Relaxed structures: I4/mmm Sr2ZnN2(001) on Fm-3m CaS(100)

5 cells of Sr2ZnN2(001) on 5 of CaS(100), with [210] along [01-3]; the film is strained by +4.6% and +4.6% in the plane and −1.6% along its normal. The learned potential PET-MAD placed the film on the substrate, for up to three pairs of terminations. DFT then relaxed up to 6 Å on each side of the interface, with the rest of the substrate held and the rest of the film rigid, and the same atoms of each slab alone.

The interface (35 Ca, 40 N, 35 S, 40 Sr and 20 Zn atoms), relaxed in r2SCAN+rVV10:
170
Lattice="4.0193 8.0386 0 -8.0386 4.0193 0 0 0 56" pbc="T T F"
S -2.006 2.008 6.851
Ca -4.016 4.017 6.932
Ca 0.003 4.017 6.932
S -6.026 6.027 6.851
S -2.006 6.027 6.851
S 2.013 6.027 6.851
Ca -4.016 8.036 6.932
Ca 0.003 8.036 6.932
S -2.006 10.046 6.851
Ca -4.016 12.055 6.932
S 0 -0.001 9.725
Ca -2.007 2.009 9.691
S -4.019 4.019 9.725
S 0 4.019 9.725
Ca -6.027 6.028 9.691
Ca -2.007 6.028 9.691
Ca 2.012 6.028 9.691
S -4.019 8.038 9.725
S 0 8.038 9.725
Ca -2.007 10.047 9.691
Ca 0 0 12.548
S -2.01 2.01 12.548
Ca -4.019 4.019 12.548
Ca 0 4.019 12.548
S -6.029 6.029 12.548
S -2.01 6.029 12.548
S 2.01 6.029 12.548
Ca -4.019 8.039 12.548
Ca 0 8.039 12.548
S -2.01 10.048 12.548
S 0 0 15.39
Ca -2.01 2.01 15.39
S -4.019 4.019 15.39
S 0 4.019 15.39
Ca -6.029 6.029 15.39
Ca -2.01 6.029 15.39
Ca 2.01 6.029 15.39
S -4.019 8.039 15.39
S 0 8.039 15.39
Ca -2.01 10.048 15.39
Ca 0 0 18.232
S -2.01 2.01 18.232
Ca -4.019 4.019 18.232
Ca 0 4.019 18.232
S -6.029 6.029 18.232
S -2.01 6.029 18.232
S 2.01 6.029 18.232
Ca -4.019 8.039 18.232
Ca 0 8.039 18.232
S -2.01 10.048 18.232
Ca -2.016 2.006 21.04
Ca -6.026 6.023 21.04
Ca -2.013 6.035 21.04
Ca 2.015 6.033 21.04
Ca -2.009 10.048 21.024
S -0.002 0.003 21.101
S -4.017 4.022 21.101
S 0 4.019 21.081
S -4.022 8.037 21.101
S 0.002 8.037 21.101
S -2.011 2.018 23.831
S -6.037 6.028 23.831
S -2.002 6.031 23.832
S 2.011 6.022 23.832
S -2.01 10.049 23.778
Ca 0 4.02 23.947
Ca -4.032 4.032 24.053
Ca -4.006 8.027 24.053
Ca 4.007 8.026 24.053
Ca 0.012 8.052 24.055
N 0 4.019 26.54
Sr -2.009 10.049 26.51
Sr -1.91 2.064 26.604
Sr -1.953 5.931 26.605
Sr 1.914 5.969 26.604
Sr -6.086 6.127 26.603
N -4.053 4.029 26.7
N -3.99 8.034 26.699
N 0.007 8.073 26.699
N -4.027 12.028 26.699
Zn 0 4.019 28.343
Zn -4.815 4.276 28.355
Zn -3.227 7.784 28.353
Zn 0.255 8.834 28.355
Zn -4.275 11.265 28.354
N -5.479 4.775 30.016
N 3.264 6.582 30.015
N -2.563 7.284 30.014
N 0.755 9.497 30.016
N -0.001 4.019 30.142
Sr -0.494 1.291 30.277
Sr -2.729 4.512 30.277
Sr 0.494 6.748 30.276
Sr -5.311 7.543 30.277
Sr -2.011 10.048 30.309
Sr -3.216 1.608 32.554
Sr -0.001 4.019 32.554
Sr -5.628 4.823 32.554
Sr 3.214 6.431 32.554
Sr -2.413 7.235 32.554
N -0.402 1.204 32.727
N -2.813 4.42 32.727
N 0.402 6.831 32.727
N -5.225 7.635 32.727
N -2.01 10.047 32.727
Zn -0.402 1.205 34.55
Zn -2.813 4.42 34.55
Zn 0.402 6.832 34.55
Zn -5.225 7.636 34.55
Zn -2.009 10.047 34.55
N -0.401 1.206 36.374
N -2.812 4.421 36.374
N 0.403 6.833 36.374
N -5.224 7.637 36.374
N -2.009 10.048 36.374
Sr -3.215 1.608 36.546
Sr 0 4.019 36.546
Sr -5.627 4.823 36.546
Sr 3.216 6.431 36.546
Sr -2.411 7.235 36.546
Sr -0.403 1.206 38.842
Sr -2.814 4.421 38.842
Sr 0.401 6.833 38.842
Sr -5.226 7.637 38.842
Sr -2.011 10.048 38.842
N 0 4.018 39.014
N -5.627 4.822 39.014
N 3.215 6.429 39.014
N -2.412 7.233 39.014
N 0.804 9.645 39.014
Zn -3.215 1.607 40.838
Zn 0 4.019 40.838
Zn -5.627 4.822 40.838
Zn 3.216 6.43 40.838
Zn -2.411 7.234 40.838
N -3.214 1.608 42.661
N 0.001 4.019 42.661
N -5.626 4.823 42.661
N -2.411 7.235 42.661
N -4.822 10.45 42.661
Sr -0.402 1.206 42.833
Sr -2.813 4.421 42.833
Sr 0.402 6.833 42.833
Sr -5.225 7.637 42.833
Sr -2.01 10.049 42.833
Sr -0.002 4.019 45.121
Sr -5.629 4.823 45.121
Sr 3.214 6.43 45.121
Sr -2.413 7.234 45.121
Sr 0.802 9.646 45.121
N -0.399 1.203 45.29
N -2.811 4.418 45.29
N 0.405 6.83 45.29
N -5.222 7.634 45.29
N -2.007 10.045 45.29
Zn -0.396 1.206 47.111
Zn -2.808 4.421 47.111
Zn 0.408 6.833 47.111
Zn -5.219 7.637 47.111
Zn -2.004 10.048 47.111
N -0.395 1.208 48.932
N -2.807 4.423 48.932
N 0.409 6.835 48.932
N -5.218 7.639 48.932
N -2.003 10.05 48.932
Sr -3.206 1.61 49.164
Sr 0.009 4.021 49.164
Sr -5.618 4.825 49.164
Sr -2.402 7.237 49.164
Sr -4.814 10.452 49.164

The strained slab of I4/mmm Sr2ZnN2(001) alone (40 N, 40 Sr and 20 Zn atoms), relaxed in r2SCAN+rVV10:
100
Lattice="4.0193 8.0386 0 -8.0386 4.0193 0 0 0 36" pbc="T T F"
Sr -0.439 1.244 6.577
Sr -2.847 4.46 6.577
Sr 0.363 6.869 6.577
Sr -5.259 7.679 6.578
Sr -2.042 10.09 6.578
N -3.382 1.823 6.766
N -0.169 4.231 6.765
N -5.798 5.032 6.766
N 3.045 6.637 6.765
N -2.576 7.445 6.765
Zn -3.265 1.667 8.577
Zn -0.05 4.078 8.577
Zn -5.677 4.883 8.577
Zn 3.165 6.49 8.577
Zn -2.461 7.295 8.577
N 0.024 3.985 10.393
N -5.602 4.79 10.393
N -2.389 7.201 10.393
N 0.827 9.611 10.393
N -4.799 10.417 10.393
Sr -0.414 1.217 10.57
Sr -2.826 4.434 10.57
Sr 0.391 6.845 10.57
Sr -5.236 7.648 10.57
Sr -2.021 10.06 10.57
Sr -0.001 4.018 12.86
Sr -5.628 4.822 12.86
Sr 3.215 6.43 12.86
Sr -2.412 7.234 12.86
Sr 0.803 9.645 12.86
N -0.402 1.203 13.032
N -2.813 4.419 13.032
N 0.402 6.83 13.032
N -5.225 7.634 13.032
N -2.009 10.046 13.032
Zn -0.401 1.204 14.855
Zn -2.813 4.42 14.855
Zn 0.402 6.831 14.855
Zn -5.224 7.635 14.855
Zn -2.009 10.046 14.855
N -0.401 1.205 16.679
N -2.812 4.42 16.679
N 0.403 6.832 16.679
N -5.224 7.636 16.679
N -2.008 10.047 16.679
Sr -3.215 1.607 16.851
Sr 0 4.019 16.851
Sr -5.627 4.822 16.851
Sr 3.216 6.43 16.851
Sr -2.411 7.234 16.851
Sr -0.403 1.205 19.147
Sr -2.814 4.42 19.147
Sr 0.401 6.832 19.147
Sr -5.226 7.636 19.147
Sr -2.01 10.047 19.147
N 0 4.017 19.319
N -5.627 4.821 19.319
N -2.411 7.232 19.319
N 0.804 9.644 19.319
N -4.823 10.447 19.319
Zn 0.001 4.018 21.143
Zn -5.626 4.821 21.143
Zn -2.411 7.233 21.143
Zn 0.804 9.645 21.143
Zn -4.823 10.448 21.143
N -3.214 1.607 22.966
N 0.001 4.018 22.966
N -5.626 4.822 22.966
N -2.41 7.234 22.966
N -4.822 10.449 22.966
Sr -0.402 1.205 23.138
Sr -2.813 4.421 23.138
Sr 0.402 6.832 23.138
Sr -5.225 7.636 23.138
Sr -2.009 10.048 23.138
Sr -0.001 4.018 25.426
Sr -5.628 4.822 25.426
Sr 3.214 6.429 25.426
Sr -2.413 7.233 25.426
Sr 0.803 9.645 25.426
N -0.399 1.202 25.595
N -2.81 4.417 25.595
N 0.405 6.829 25.595
N -5.222 7.633 25.595
N -2.007 10.044 25.595
Zn -0.396 1.205 27.416
Zn -2.807 4.42 27.416
Zn 0.408 6.832 27.416
Zn -5.219 7.636 27.416
Zn -2.004 10.047 27.416
N -0.395 1.207 29.237
N -2.806 4.422 29.237
N 0.409 6.834 29.237
N -5.218 7.638 29.237
N -2.002 10.049 29.237
Sr -3.206 1.609 29.469
Sr 0.01 4.021 29.469
Sr -5.617 4.824 29.469
Sr -2.402 7.236 29.469
Sr -4.814 10.451 29.469
